Relaxed structures from a DFT study of W at the coincidence interface of Ru(0001) with Al-terminated α-Al2O3(0001)

They can include metastable forms and reference structures, such as a clean host or a free molecule. Learned potentials proposed many of the starting structures, and made any amorphous part.

A periodic cell (Al32O48Ru83W), relaxed in r2SCAN with the first 28 atoms held:
164
Lattice="8.113 4.684 0 -8.113 4.684 0 0 0 24.559" pbc="T T T"
O 1.325 0.843 20.121
O 0.068 3.117 20.121
O 2.665 3.068 20.121
O -2.732 3.185 20.121
O 5.381 3.185 20.121
O -1.391 5.41 20.121
O 6.722 5.41 20.121
O -3.988 5.459 20.121
O 1.325 5.527 20.121
O 4.125 5.459 20.121
O 0.068 7.801 20.121
O 2.665 7.752 20.121
Al -1.352 2.343 20.735
Al -5.408 4.685 20.735
Al 2.705 4.685 20.735
Al -1.352 7.027 20.735
Ru 0.008 1.559 23.191
Ru 2.704 1.57 23.191
Ru -4.048 3.901 23.191
Ru -1.353 3.912 23.191
Ru 1.346 3.899 23.191
Ru 4.064 3.901 23.191
Ru 6.76 3.912 23.191
Ru -2.71 6.241 23.191
Ru 0.008 6.243 23.191
Ru 5.403 6.241 23.191
Ru 2.704 6.254 23.191
Ru 1.346 8.583 23.191
Ru 0.002 0.001 0.693
Ru -4.055 2.343 0.693
Ru -1.351 2.343 0.663
Ru 1.353 2.343 0.703
Ru 4.057 2.343 0.693
Ru -5.408 4.685 0.663
Ru -2.703 4.685 0.698
Ru 0.001 4.685 0.693
Ru 2.705 4.685 0.663
Ru 5.41 4.685 0.698
Ru -1.351 7.027 0.664
Ru 1.353 7.027 0.698
Ru 0 1.56 2.82
Ru 2.704 1.563 2.82
Ru -4.056 3.901 2.815
Ru -1.352 3.905 2.819
Ru 1.35 3.903 2.82
Ru 4.056 3.902 2.818
Ru 6.76 3.904 2.815
Ru -2.706 6.245 2.815
Ru 0 6.245 2.815
Ru 2.704 6.247 2.815
Ru 5.406 6.245 2.815
Ru 1.35 8.588 2.819
Ru -1.356 2.346 4.947
Ru 4.059 2.346 4.946
Ru -5.411 4.68 4.947
Ru -0.005 4.684 4.946
Ru 2.709 4.685 4.947
Ru 0.001 9.363 4.947
Ru -4.057 2.342 4.953
Ru 1.352 2.342 4.973
Ru -2.706 4.685 4.96
Ru 5.41 4.685 4.96
Ru -1.353 7.026 4.955
Ru 1.352 7.025 4.96
Ru -0.009 1.553 7.097
Ru -6.764 3.905 7.094
Ru -4.056 3.904 7.095
Ru -1.35 3.906 7.094
Ru 1.349 3.915 7.097
Ru 4.057 3.9 7.094
Ru 6.761 3.907 7.096
Ru -5.398 6.242 7.097
Ru -2.709 6.245 7.096
Ru 0.002 6.242 7.096
Ru 2.702 6.246 7.095
Ru 5.408 6.244 7.095
Ru -4.057 2.342 9.246
W 1.351 2.342 9.245
Ru -1.367 2.352 9.232
Ru -5.41 4.668 9.232
Ru -2.702 4.683 9.228
Ru 2.72 4.692 9.232
Ru 5.406 4.683 9.228
Ru -1.353 7.027 9.235
Ru 1.353 7.03 9.228
Ru 0.001 9.352 9.25
Ru 4.069 2.351 9.25
Ru -0.014 4.69 9.25
Ru -0.014 1.61 11.293
Ru -6.705 3.875 11.286
Ru -1.404 3.87 11.287
Ru 1.401 3.891 11.293
Ru 6.696 3.874 11.284
Ru -4.046 3.966 11.28
Ru 4.054 3.966 11.286
Ru -5.444 6.21 11.294
Ru -2.647 6.205 11.283
Ru 2.646 6.223 11.281
Ru 5.458 6.206 11.28
Ru 0.007 6.316 11.282
Al -0.001 0.001 13.287
Al -4.056 2.343 13.276
Al 0.001 4.686 13.287
Al -4.055 7.025 13.287
O 2.576 1.531 13.597
O 0.038 1.688 13.597
O 1.444 3.808 13.597
O -1.478 3.868 13.588
O 6.633 3.869 13.589
O -4.024 4.031 13.591
O 4.089 4.032 13.588
O -2.609 6.153 13.589
O 2.579 6.21 13.591
O 5.503 6.155 13.591
O 0.034 6.375 13.589
O 1.447 8.496 13.588
Al -1.351 2.342 14.576
Al -5.408 4.686 14.576
Al 2.704 4.684 14.576
Al -1.352 7.027 14.575
Al 1.352 2.343 14.842
Al -2.705 4.684 14.84
Al 5.408 4.686 14.84
Al 1.354 7.027 14.84
O -1.34 0.876 15.745
O -2.626 3.065 15.745
O -0.09 3.085 15.748
O -5.397 3.22 15.745
O 2.717 3.22 15.748
O -6.683 5.406 15.748
O -4.144 5.428 15.745
O 1.429 5.408 15.745
O 3.968 5.427 15.745
O -1.34 5.561 15.743
O -2.627 7.749 15.744
O -0.088 7.77 15.744
Al 0 0.001 16.7
Al -4.056 2.343 16.699
Al 4.057 2.343 16.7
Al 0 4.685 16.7
Al -1.351 2.343 17.192
Al -5.409 4.685 17.192
Al 2.705 4.684 17.191
Al -1.352 7.027 17.191
O 0.022 1.452 17.951
O 2.79 1.636 17.951
O -4.035 3.794 17.951
O 4.079 3.794 17.951
O 1.246 3.941 17.951
O -1.267 3.978 17.951
O 6.846 3.978 17.951
O 0.022 6.136 17.951
O -2.81 6.282 17.95
O 2.789 6.32 17.951
O 5.303 6.282 17.951
O 1.246 8.624 17.951
Al 1.353 2.343 19.023
Al -2.704 4.685 19.023
Al 5.409 4.685 19.023
Al 1.353 7.027 19.023
Al 0.001 0.001 19.279
Al -4.056 2.343 19.278
Al 4.057 2.343 19.279
Al 0.001 4.685 19.279

A periodic cell (Al32O48Ru83W), relaxed in r2SCAN with the first 28 atoms held:
164
Lattice="8.113 4.684 0 -8.113 4.684 0 0 0 24.559" pbc="T T T"
O 1.325 0.843 20.121
O 0.068 3.117 20.121
O 2.665 3.068 20.121
O -2.732 3.185 20.121
O 5.381 3.185 20.121
O -1.391 5.41 20.121
O 6.722 5.41 20.121
O -3.988 5.459 20.121
O 1.325 5.527 20.121
O 4.125 5.459 20.121
O 0.068 7.801 20.121
O 2.665 7.752 20.121
Al -1.352 2.343 20.735
Al -5.408 4.685 20.735
Al 2.705 4.685 20.735
Al -1.352 7.027 20.735
Ru 0.008 1.559 23.191
Ru 2.704 1.57 23.191
Ru -4.048 3.901 23.191
Ru -1.353 3.912 23.191
Ru 1.346 3.899 23.191
Ru 4.064 3.901 23.191
Ru 6.76 3.912 23.191
Ru -2.71 6.241 23.191
Ru 0.008 6.243 23.191
Ru 5.403 6.241 23.191
Ru 2.704 6.254 23.191
Ru 1.346 8.583 23.191
Ru 0.001 0.001 0.693
Ru -4.055 2.343 0.693
Ru -1.351 2.343 0.666
Ru 1.353 2.343 0.699
Ru 4.058 2.343 0.693
Ru -5.407 4.685 0.662
Ru -2.704 4.685 0.699
Ru 0.001 4.685 0.693
Ru 2.705 4.685 0.662
Ru 5.41 4.685 0.699
Ru -1.351 7.027 0.662
Ru 1.353 7.027 0.699
Ru 0 1.56 2.82
Ru 2.705 1.562 2.815
Ru -4.056 3.902 2.819
Ru -1.353 3.904 2.82
Ru 1.35 3.903 2.818
Ru 4.056 3.901 2.815
Ru 6.76 3.905 2.819
Ru -2.707 6.246 2.815
Ru 0.001 6.245 2.815
Ru 2.703 6.247 2.815
Ru 5.407 6.245 2.82
Ru 1.351 8.586 2.815
Ru -4.06 2.345 4.946
Ru 0.004 4.684 4.946
Ru -0.003 9.364 4.946
Ru -1.353 2.342 4.967
Ru 1.355 2.346 4.953
Ru 4.056 2.342 4.953
Ru -5.41 4.685 4.954
Ru -2.709 4.685 4.953
Ru 2.705 4.685 4.954
Ru 5.41 4.679 4.953
Ru -1.352 7.025 4.954
Ru 1.352 7.026 4.961
Ru 0.008 1.553 7.097
Ru -6.763 3.907 7.096
Ru -4.057 3.9 7.093
Ru -1.35 3.914 7.096
Ru 1.349 3.905 7.094
Ru 4.054 3.904 7.094
Ru 6.764 3.905 7.093
Ru -5.41 6.243 7.094
Ru -2.703 6.246 7.095
Ru -0.003 6.242 7.096
Ru 2.707 6.244 7.096
Ru 5.397 6.242 7.097
W -1.353 2.342 9.247
Ru 4.056 2.342 9.246
Ru -4.071 2.351 9.249
Ru 1.366 2.351 9.23
Ru -5.406 4.683 9.229
Ru -2.719 4.692 9.231
Ru 0.013 4.691 9.25
Ru 2.702 4.683 9.229
Ru 5.41 4.667 9.23
Ru -1.352 7.029 9.229
Ru 1.352 7.026 9.234
Ru -0.002 9.353 9.25
Ru 0.022 1.609 11.292
Ru -6.701 3.868 11.282
Ru -1.405 3.9 11.293
Ru 1.401 3.863 11.286
Ru 6.702 3.882 11.286
Ru -4.045 3.966 11.286
Ru 4.054 3.966 11.28
Ru -5.461 6.212 11.281
Ru -2.649 6.216 11.28
Ru 2.643 6.211 11.283
Ru 5.438 6.202 11.292
Ru 0.001 6.315 11.283
Al 0.002 0 13.287
Al 4.057 2.342 13.275
Al 0 4.686 13.287
Al 4.056 7.025 13.287
O 2.578 1.528 13.592
O 0.03 1.689 13.596
O 1.447 3.811 13.588
O -1.476 3.865 13.596
O 6.634 3.868 13.587
O -4.023 4.032 13.587
O 4.091 4.03 13.592
O -2.611 6.153 13.592
O 2.577 6.209 13.589
O 5.504 6.157 13.596
O 0.033 6.374 13.589
O 1.448 8.495 13.589
Al -1.352 2.342 14.58
Al -5.407 4.686 14.575
Al 2.705 4.683 14.575
Al -1.353 7.026 14.575
Al 1.352 2.342 14.84
Al -2.703 4.684 14.84
Al 5.409 4.685 14.84
Al 1.352 7.026 14.839
O -1.341 0.876 15.748
O -2.627 3.066 15.748
O -0.087 3.085 15.748
O -5.395 3.218 15.743
O 2.716 3.219 15.746
O -6.683 5.406 15.745
O -4.145 5.426 15.745
O 1.429 5.407 15.743
O 3.967 5.427 15.745
O -1.339 5.561 15.745
O -2.626 7.75 15.745
O -0.088 7.771 15.743
Al 0 0 16.7
Al -4.056 2.342 16.7
Al 4.057 2.342 16.699
Al 0.001 4.684 16.7
Al -1.352 2.342 17.193
Al -5.408 4.685 17.191
Al 2.705 4.684 17.191
Al -1.352 7.027 17.191
O 0.022 1.452 17.952
O 2.789 1.636 17.951
O -4.035 3.794 17.951
O 4.079 3.794 17.951
O 1.247 3.941 17.951
O -1.267 3.978 17.952
O 6.846 3.977 17.951
O 0.022 6.136 17.95
O -2.81 6.282 17.951
O 2.789 6.32 17.95
O 5.303 6.282 17.952
O 1.247 8.624 17.95
Al 1.353 2.343 19.023
Al -2.704 4.685 19.023
Al 5.409 4.685 19.023
Al 1.353 7.027 19.023
Al 0.001 0.001 19.279
Al -4.056 2.343 19.279
Al 4.057 2.343 19.278
Al 0.001 4.685 19.279

A periodic cell (Al32O48Ru83W), relaxed in r2SCAN with the first 28 atoms held:
164
Lattice="8.113 4.684 0 -8.113 4.684 0 0 0 24.559" pbc="T T T"
O 1.325 0.843 20.121
O 0.068 3.117 20.121
O 2.665 3.068 20.121
O -2.732 3.185 20.121
O 5.381 3.185 20.121
O -1.391 5.41 20.121
O 6.722 5.41 20.121
O -3.988 5.459 20.121
O 1.325 5.527 20.121
O 4.125 5.459 20.121
O 0.068 7.801 20.121
O 2.665 7.752 20.121
Al -1.352 2.343 20.735
Al -5.408 4.685 20.735
Al 2.705 4.685 20.735
Al -1.352 7.027 20.735
Ru 0.008 1.559 23.191
Ru 2.704 1.57 23.191
Ru -4.048 3.901 23.191
Ru -1.353 3.912 23.191
Ru 1.346 3.899 23.191
Ru 4.064 3.901 23.191
Ru 6.76 3.912 23.191
Ru -2.71 6.241 23.191
Ru 0.008 6.243 23.191
Ru 5.403 6.241 23.191
Ru 2.704 6.254 23.191
Ru 1.346 8.583 23.191
Ru 0.001 0.001 0.699
Ru -4.055 2.343 0.692
Ru -1.351 2.343 0.663
Ru 1.353 2.342 0.699
Ru 4.057 2.343 0.691
Ru -5.408 4.685 0.663
Ru -2.704 4.685 0.7
Ru 0.001 4.686 0.692
Ru 2.705 4.685 0.665
Ru 5.41 4.686 0.699
Ru -1.351 7.027 0.663
Ru 1.353 7.027 0.699
Ru 0 1.56 2.821
Ru 2.703 1.563 2.819
Ru -4.056 3.902 2.815
Ru -1.353 3.905 2.816
Ru 1.35 3.904 2.816
Ru 4.056 3.902 2.815
Ru 6.76 3.905 2.822
Ru -2.707 6.245 2.815
Ru 0 6.245 2.819
Ru 2.704 6.246 2.815
Ru 5.407 6.245 2.819
Ru 1.35 8.587 2.821
Ru -1.357 2.343 4.948
Ru -5.407 4.688 4.948
Ru -1.352 7.022 4.949
Ru -0.001 0 4.97
Ru -4.059 2.343 4.953
Ru 1.356 2.343 4.954
Ru 4.057 2.343 4.953
Ru -2.705 4.685 4.961
Ru -0.001 4.683 4.953
Ru 2.704 4.684 4.955
Ru 5.404 4.688 4.954
Ru 1.35 7.022 4.954
Ru -2.707 1.563 7.095
Ru -0.001 1.568 7.1
Ru 2.705 1.563 7.095
Ru -6.756 3.901 7.1
Ru -4.06 3.899 7.096
Ru -1.349 3.904 7.096
Ru 1.346 3.904 7.096
Ru 4.058 3.899 7.096
Ru 6.754 3.901 7.1
Ru -2.708 6.25 7.096
Ru 0 6.244 7.094
Ru 2.705 6.249 7.096
Ru -4.055 2.341 9.245
Ru -1.367 2.349 9.235
Ru 1.366 2.349 9.233
Ru 4.054 2.341 9.245
Ru -5.396 4.694 9.234
Ru -2.705 4.685 9.23
Ru -0.001 4.687 9.245
Ru 2.704 4.684 9.232
Ru 5.395 4.695 9.233
Ru -1.351 7.01 9.234
Ru 1.35 7.011 9.233
W 8.111 4.684 9.277
Ru 2.64 1.53 11.289
Ru 0.003 1.654 11.3
Ru -1.41 3.881 11.281
Ru 1.405 3.875 11.281
Ru 6.678 3.86 11.3
Ru -4.048 3.965 11.281
Ru 4.055 3.965 11.281
Ru -2.656 6.207 11.281
Ru 2.651 6.214 11.281
Ru 5.469 6.207 11.289
Ru 0.004 6.318 11.289
Ru 1.43 8.54 11.3
Al 0 0 13.259
Al -4.057 2.343 13.277
Al 4.058 2.343 13.277
Al 0 4.683 13.277
O 2.579 1.527 13.587
O 0.033 1.683 13.595
O 1.445 3.811 13.591
O -1.478 3.868 13.59
O 6.638 3.872 13.595
O -4.025 4.031 13.59
O 4.091 4.031 13.591
O -2.61 6.155 13.59
O 2.577 6.212 13.591
O 5.502 6.154 13.587
O 0.033 6.372 13.587
O 1.441 8.498 13.595
Al -1.352 2.341 14.576
Al -5.409 4.685 14.576
Al 2.704 4.685 14.575
Al -1.351 7.027 14.576
Al 1.352 2.342 14.841
Al -2.704 4.684 14.838
Al 5.41 4.684 14.841
Al 1.352 7.028 14.841
O -1.343 0.879 15.749
O -2.627 3.065 15.744
O -0.089 3.085 15.746
O -5.397 3.22 15.746
O 2.716 3.219 15.745
O -6.681 5.409 15.749
O -4.145 5.428 15.744
O 1.43 5.407 15.745
O 3.968 5.428 15.745
O -1.34 5.561 15.744
O -2.626 7.749 15.746
O -0.089 7.767 15.748
Al 0 0.001 16.698
Al -4.056 2.343 16.699
Al 4.057 2.342 16.699
Al 0 4.684 16.699
Al -1.352 2.342 17.191
Al -5.409 4.685 17.191
Al 2.704 4.685 17.191
Al -1.351 7.027 17.191
O 0.022 1.452 17.951
O 2.79 1.636 17.951
O -4.035 3.794 17.95
O 4.079 3.794 17.95
O 1.246 3.94 17.95
O -1.267 3.977 17.95
O 6.846 3.978 17.951
O 0.022 6.135 17.951
O -2.81 6.282 17.95
O 2.789 6.32 17.95
O 5.302 6.283 17.951
O 1.246 8.624 17.951
Al 1.352 2.343 19.023
Al -2.704 4.685 19.023
Al 5.409 4.685 19.023
Al 1.352 7.027 19.023
Al 0.001 0.001 19.278
Al -4.056 2.343 19.278
Al 4.057 2.343 19.279
Al 0.001 4.685 19.279

A periodic cell (Al32O48Ru83W), relaxed in r2SCAN with the first 28 atoms held:
164
Lattice="8.113 4.684 0 -8.113 4.684 0 0 0 24.559" pbc="T T T"
O 1.325 0.843 20.121
O 0.068 3.117 20.121
O 2.665 3.068 20.121
O -2.732 3.185 20.121
O 5.381 3.185 20.121
O -1.391 5.41 20.121
O 6.722 5.41 20.121
O -3.988 5.459 20.121
O 1.325 5.527 20.121
O 4.125 5.459 20.121
O 0.068 7.801 20.121
O 2.665 7.752 20.121
Al -1.352 2.343 20.735
Al -5.408 4.685 20.735
Al 2.705 4.685 20.735
Al -1.352 7.027 20.735
Ru 0.008 1.559 23.191
Ru 2.704 1.57 23.191
Ru -4.048 3.901 23.191
Ru -1.353 3.912 23.191
Ru 1.346 3.899 23.191
Ru 4.064 3.901 23.191
Ru 6.76 3.912 23.191
Ru -2.71 6.241 23.191
Ru 0.008 6.243 23.191
Ru 5.403 6.241 23.191
Ru 2.704 6.254 23.191
Ru 1.346 8.583 23.191
Ru -4.054 2.342 0.693
Ru -1.35 2.342 0.662
Ru 1.355 2.344 0.701
Ru -8.11 4.685 0.693
Ru -5.406 4.684 0.664
Ru -2.701 4.684 0.699
Ru 0.004 4.684 0.697
Ru 2.707 4.684 0.663
Ru 5.411 4.684 0.7
Ru -4.053 7.026 0.692
Ru -1.35 7.026 0.663
Ru 1.355 7.027 0.698
Ru -2.702 1.56 2.816
Ru 0.003 1.559 2.818
Ru -6.759 3.901 2.816
Ru -4.052 3.901 2.817
Ru -1.35 3.902 2.818
Ru 1.355 3.901 2.82
Ru 4.06 3.9 2.819
Ru -5.404 6.245 2.818
Ru -2.702 6.244 2.816
Ru 0.004 6.244 2.818
Ru 2.707 6.246 2.818
Ru -1.348 8.587 2.817
Ru -4.051 2.34 4.954
Ru -1.346 2.34 4.952
Ru 1.359 2.34 4.962
Ru -8.107 4.681 4.954
Ru -5.402 4.681 4.955
Ru -2.699 4.682 4.96
Ru 0.006 4.682 4.956
Ru 2.711 4.682 4.956
Ru 5.416 4.682 4.961
Ru -4.05 7.024 4.952
Ru -1.346 7.025 4.955
Ru 1.359 7.024 4.958
Ru -2.698 1.559 7.097
Ru -0.002 1.556 7.091
Ru -6.755 3.901 7.096
Ru -4.048 3.898 7.091
Ru -1.346 3.894 7.092
Ru 1.357 3.902 7.098
Ru 4.07 3.889 7.09
Ru -5.388 6.243 7.089
Ru -2.697 6.242 7.098
Ru 0.013 6.246 7.091
Ru 2.708 6.252 7.092
Ru -1.342 8.583 7.091
Ru -4.043 2.341 9.241
Ru -1.344 2.34 9.237
Ru 1.365 2.341 9.22
Ru -5.398 4.676 9.226
Ru -2.693 4.681 9.23
Ru 0.012 4.679 9.249
Ru 2.715 4.678 9.22
Ru 5.424 4.682 9.224
Ru -1.341 7.022 9.232
Ru 1.36 7.025 9.235
Ru 0.01 9.361 9.241
Ru -4.042 7.02 9.251
Ru 0.005 1.617 11.282
Ru -6.699 3.869 11.279
Ru -1.388 3.869 11.298
W 1.41 3.87 11.268
Ru -4.043 3.964 11.287
Ru 4.083 3.954 11.287
Ru -5.442 6.208 11.286
Ru -2.641 6.208 11.282
Ru 2.658 6.224 11.282
Ru 5.469 6.207 11.28
Ru 0.022 6.297 11.298
Ru -1.399 8.558 11.287
Al 0 0 13.268
Al -4.051 2.349 13.269
Al -4.051 7.024 13.263
Al -0.05 4.716 13.373
O 1.435 3.836 13.508
O 2.578 1.537 13.597
O 0.033 1.69 13.593
O -1.506 3.857 13.595
O 6.632 3.88 13.602
O -4.029 4.034 13.6
O 4.087 4.028 13.592
O -2.608 6.155 13.598
O 2.581 6.221 13.59
O 5.497 6.151 13.599
O 0.03 6.406 13.594
O 1.447 8.505 13.595
Al -1.358 2.336 14.579
Al -5.411 4.689 14.579
Al 2.702 4.69 14.563
Al -1.361 7.042 14.585
Al 1.35 2.333 14.836
Al -2.717 4.684 14.847
Al 5.403 4.689 14.843
Al 1.352 7.041 14.84
O -0.082 3.101 15.719
O 2.704 3.225 15.729
O -6.686 5.41 15.748
O 1.413 5.404 15.717
O 3.958 5.426 15.748
O -1.337 5.556 15.732
O -1.345 0.883 15.755
O -2.628 3.065 15.755
O -5.401 3.224 15.752
O -4.15 5.43 15.752
O -2.631 7.753 15.752
O -0.093 7.772 15.755
Al -0.001 0.005 16.704
Al 4.051 2.345 16.699
Al -0.002 4.686 16.703
Al 4.051 7.028 16.702
Al -1.363 2.34 17.197
Al -5.41 4.685 17.195
Al 2.706 4.685 17.189
Al -1.353 7.033 17.198
O 0.02 1.458 17.948
O 2.787 1.639 17.949
O 4.075 3.793 17.948
O 1.246 3.943 17.944
O -1.267 3.977 17.948
O 0.021 6.136 17.948
O -2.81 6.282 17.949
O 2.782 6.32 17.947
O -4.037 3.794 17.953
O 6.844 3.982 17.955
O 5.295 6.28 17.954
O 1.244 8.627 17.953
Al 1.352 2.344 19.025
Al -2.704 4.685 19.026
Al 5.408 4.685 19.027
Al 1.352 7.027 19.026
Al 0 0.001 19.282
Al -4.057 2.343 19.282
Al 4.056 2.343 19.28
Al 0.001 4.685 19.281

A slab (Al32O48Ru83W), relaxed in r2SCAN with the first 28 atoms held:
164
Lattice="8.113 4.684 0 -8.113 4.684 0 0 0 35.43" pbc="T T F"
O 1.324 0.843 13.208
O 0.068 3.117 13.208
O 2.665 3.068 13.208
O -2.732 3.185 13.208
O 5.381 3.185 13.208
O -1.392 5.41 13.208
O 6.721 5.41 13.208
O -3.989 5.459 13.208
O 1.324 5.527 13.208
O 4.124 5.459 13.208
O 0.068 7.801 13.208
O 2.665 7.752 13.208
Al -1.352 2.343 13.822
Al -5.409 4.685 13.822
Al 2.704 4.685 13.822
Al -1.352 7.027 13.822
Ru 0.008 1.559 16.278
Ru 2.703 1.57 16.278
Ru -4.049 3.901 16.278
Ru -1.353 3.912 16.278
Ru 1.346 3.899 16.278
Ru 4.064 3.901 16.278
Ru 6.76 3.912 16.278
Ru -2.711 6.241 16.278
Ru 0.008 6.243 16.278
Ru 5.402 6.241 16.278
Ru 2.703 6.254 16.278
Ru 1.346 8.583 16.278
Al 0 0.001 6.501
Al -4.056 2.343 6.501
Al 4.057 2.343 6.501
Al 0 4.685 6.501
O 2.595 1.543 6.692
O 0.039 1.667 6.692
O 1.423 3.818 6.692
O -1.462 3.885 6.692
O 6.651 3.885 6.692
O -4.018 4.009 6.692
O 4.095 4.009 6.692
O -2.633 6.16 6.692
O 2.595 6.228 6.692
O 5.48 6.16 6.692
O 0.039 6.351 6.692
O 1.423 8.502 6.692
Al -1.352 2.343 7.596
Al -5.409 4.685 7.596
Al 2.704 4.685 7.596
Al -1.352 7.027 7.596
Al 1.352 2.343 7.854
Al -2.704 4.685 7.854
Al 5.409 4.685 7.854
Al 1.352 7.027 7.854
O -1.35 0.883 8.86
O -2.617 3.071 8.86
O -0.089 3.074 8.86
O -5.407 3.225 8.86
O 2.706 3.225 8.86
O -6.673 5.413 8.86
O -4.145 5.416 8.86
O 1.44 5.413 8.86
O 3.968 5.416 8.86
O -1.35 5.567 8.86
O -2.617 7.755 8.86
O -0.089 7.758 8.86
Al 0 0.001 9.742
Al -4.056 2.343 9.742
Al 4.057 2.343 9.742
Al 0 4.685 9.742
Al -1.352 2.343 10.195
Al -5.409 4.685 10.195
Al 2.704 4.685 10.195
Al -1.352 7.027 10.195
O 0.01 1.455 11.059
O 2.792 1.625 11.06
O -4.046 3.797 11.059
O 4.067 3.797 11.059
O 1.254 3.949 11.059
O -1.264 3.967 11.059
O 6.849 3.967 11.059
O 0.01 6.139 11.06
O -2.802 6.291 11.059
O 2.792 6.309 11.059
O 5.311 6.291 11.059
O 1.254 8.633 11.059
Al 1.352 2.343 12.045
Al -2.704 4.685 12.045
Al 5.409 4.685 12.045
Al 1.352 7.027 12.045
Al 0 0.001 12.316
Al -4.056 2.343 12.316
Al 4.057 2.343 12.316
Al 0 4.685 12.316
Ru 0.001 0.001 18.335
Ru -4.055 2.342 18.33
Ru -1.352 2.342 18.305
Ru 1.353 2.342 18.333
Ru 4.056 2.343 18.33
Ru -5.409 4.685 18.305
Ru -2.704 4.685 18.335
Ru 0.001 4.686 18.33
Ru 2.705 4.685 18.308
Ru 5.41 4.686 18.333
Ru -1.351 7.027 18.305
Ru 1.352 7.027 18.333
Ru 0 1.561 20.464
Ru 2.703 1.562 20.465
Ru -6.762 3.903 20.464
Ru -4.056 3.903 20.459
Ru -1.353 3.905 20.459
Ru 1.351 3.904 20.459
Ru 4.056 3.903 20.459
Ru 6.76 3.904 20.464
Ru -2.706 6.245 20.459
Ru 0 6.246 20.465
Ru 2.704 6.245 20.459
Ru 5.408 6.245 20.465
Ru -0.001 0 22.619
Ru -4.058 2.342 22.603
Ru -1.358 2.344 22.592
Ru 1.357 2.344 22.597
Ru 4.057 2.343 22.603
Ru -5.405 4.688 22.593
Ru -2.705 4.684 22.604
Ru -0.001 4.683 22.603
Ru 2.704 4.684 22.6
Ru 5.403 4.688 22.596
Ru -1.352 7.02 22.593
Ru 1.35 7.021 22.596
Ru -2.703 1.561 24.741
Ru 0 1.571 24.733
Ru 2.703 1.561 24.741
Ru -6.753 3.899 24.733
Ru -4.059 3.904 24.743
Ru -1.351 3.902 24.743
Ru 1.351 3.902 24.743
Ru 4.058 3.904 24.743
Ru 6.752 3.899 24.732
Ru -2.704 6.248 24.743
Ru 0 6.247 24.74
Ru 2.703 6.247 24.743
W 0.001 0.001 26.915
Ru -4.054 2.342 26.879
Ru -1.362 2.344 26.884
Ru 1.365 2.344 26.886
Ru 4.057 2.343 26.88
Ru -5.401 4.695 26.884
Ru -2.703 4.685 26.884
Ru 0.001 4.686 26.879
Ru 2.706 4.685 26.883
Ru 5.404 4.695 26.886
Ru -1.346 7.017 26.884
Ru 1.349 7.017 26.887
Ru -2.706 1.565 28.933
Ru 0.002 1.571 28.948
Ru 2.709 1.565 28.933
Ru -6.752 3.9 28.948
Ru -4.046 3.907 28.923
Ru -1.356 3.91 28.923
Ru 1.36 3.911 28.923
Ru 4.05 3.908 28.924
Ru 6.755 3.901 28.947
Ru -2.704 6.238 28.923
Ru 0.002 6.243 28.933
Ru 2.708 6.239 28.923
